Relaxed crystal structures

Sc2Si3 (Fdd2), relaxed in r2SCAN:
{"group": "Fdd2", "cell": {"a": 9.038, "b": 13.715, "c": 5.326}, "sites": [["Sc", "16b", 0.0728, 0.1988, 0], ["Si", "8a", 0, 0, 0.1548], ["Si", "16b", 0.0723, 0.1203, 0.5019]]}

Ca2Si3 (Cmcm), relaxed in r2SCAN:
{"group": "Cmcm", "cell": {"a": 4.477, "b": 24.887, "c": 3.907}, "sites": [["Ca", "4c", 0, 0.0722, 0.25], ["Ca", "4c", 0, 0.7976, 0.25], ["Si", "4c", 0, 0.3808, 0.25], ["Si", "4c", 0, 0.4755, 0.25], ["Si", "4c", 0, 0.6738, 0.25]]}

Co2Si3 (P63/mmc), relaxed in r2SCAN:
{"group": "P6_3/mmc", "cell": {"a": 3.569, "c": 11.354}, "sites": [["Co", "4f", "1/3", "2/3", 0.144], ["Si", "2b", 0, 0, 0.25], ["Si", "4f", "1/3", "2/3", 0.5608]]}

Sr2Si3 (Cmcm), relaxed in r2SCAN:
{"group": "Cmcm", "cell": {"a": 4.777, "b": 25.608, "c": 4.022}, "sites": [["Sr", "4c", 0, 0.0707, 0.25], ["Sr", "4c", 0, 0.7983, 0.25], ["Si", "4c", 0, 0.3831, 0.25], ["Si", "4c", 0, 0.4765, 0.25], ["Si", "4c", 0, 0.6692, 0.25]]}

Ba2Si3 (Cmcm), relaxed in r2SCAN:
{"group": "Cmcm", "cell": {"a": 5.118, "b": 26.238, "c": 4.096}, "sites": [["Ba", "4c", 0, 0.0692, 0.25], ["Ba", "4c", 0, 0.7986, 0.25], ["Si", "4c", 0, 0.386, 0.25], ["Si", "4c", 0, 0.4774, 0.25], ["Si", "4c", 0, 0.6634, 0.25]]}
